Relaxed surfaces of TeMgO4 (Pnc2)

Miller indices refer to the conventional cell with roughly a = 5.0 Å, b = 4.7 Å, c = 5.6 Å. A slab's termination, or an adsorbate's site, needn't be the most stable one. Unless it was free, the lattice is the bulk crystal's, which may come from another functional.

A (010) slab (6 Mg, 24 O and 6 Te atoms), relaxed in r2SCAN+rVV10:
36
Lattice="5.1062 0 0 0 5.5537 0 0 0 28.0508" pbc="T T F"
O 4.189 0.352 7.132
O 1.577 4.763 7.365
Mg 2.654 0.692 8.335
Te 0.016 4.845 8.301
O 0.875 0.663 9.399
O 0.802 3.345 9.425
O 3.603 4.783 9.382
O 3.534 2.046 9.59
Te 5.099 1.955 10.583
Mg 2.528 3.634 10.593
O 1.557 2.113 11.562
O 4.259 3.359 11.721
O 4.283 0.613 11.757
O 1.55 4.881 11.9
Mg 2.547 0.916 12.874
Te 5.096 4.703 12.875
O 3.525 4.886 13.83
O 0.816 0.607 13.994
O 0.816 3.384 14.057
O 3.525 2.109 14.221
Te 5.096 1.926 15.176
Mg 2.547 3.693 15.177
O 1.55 2.104 16.151
O 4.259 0.583 16.33
O 4.283 3.39 16.294
O 1.557 4.89 16.489
Mg 2.528 0.857 17.458
Te 5.099 4.732 17.467
O 3.534 4.823 18.461
O 0.802 0.568 18.626
O 3.603 2.006 18.668
O 0.875 3.44 18.652
Mg 2.654 3.469 19.716
Te 0.016 2.068 19.75
O 1.577 1.986 20.686
O 4.189 3.129 20.919

A (010) slab (10 Mg, 40 O and 10 Te atoms), relaxed in r2SCAN+rVV10 with the first 22 atoms held:
60
Lattice="5.1062 0 0 0 5.5537 0 0 0 37.2446" pbc="T T F"
O 3.54 2.076 14.212
Te 0 1.881 15.175
Mg 2.553 3.663 15.175
O 1.566 2.076 16.137
O 4.28 3.343 16.294
O 4.28 0.566 16.354
O 1.566 4.853 16.51
Mg 2.553 0.886 17.473
Te 0 4.658 17.473
O 3.54 4.853 18.436
O 0.826 0.566 18.592
O 0.826 3.343 18.652
O 3.54 2.076 18.809
Te 0 1.881 19.772
Mg 2.553 3.663 19.772
O 1.566 2.076 20.734
O 4.28 3.343 20.891
O 4.28 0.566 20.951
O 1.566 4.853 21.107
Mg 2.553 0.886 22.07
Te 0 4.658 22.07
O 3.54 4.853 23.033
O 4.2 0.315 7.133
O 1.587 4.724 7.365
Mg 2.664 0.654 8.335
Te 0.026 4.807 8.301
O 0.885 0.625 9.4
O 0.812 3.307 9.426
O 3.612 4.744 9.382
O 3.543 2.008 9.591
Te 0.003 1.917 10.584
Mg 2.538 3.596 10.593
O 1.566 2.075 11.563
O 4.268 3.323 11.72
O 4.294 0.574 11.758
O 1.561 4.843 11.9
Mg 2.558 0.88 12.874
Te 0 4.664 12.875
O 3.538 4.854 13.834
O 0.83 0.564 13.997
O 0.823 3.348 14.058
O 0.823 0.572 23.186
O 0.83 3.34 23.248
O 3.538 2.077 23.411
Te 0 1.887 24.37
Mg 2.558 3.656 24.37
O 1.561 2.066 25.344
O 4.268 0.546 25.524
O 4.294 3.351 25.487
O 1.566 4.852 25.681
Mg 2.538 0.819 26.651
Te 0.003 4.694 26.66
O 3.543 4.785 27.653
O 0.812 0.53 27.819
O 0.885 3.402 27.845
O 3.612 1.968 27.863
Te 0.026 2.03 28.943
Mg 2.664 3.431 28.91
O 1.587 1.948 29.879
O 4.2 3.092 30.111
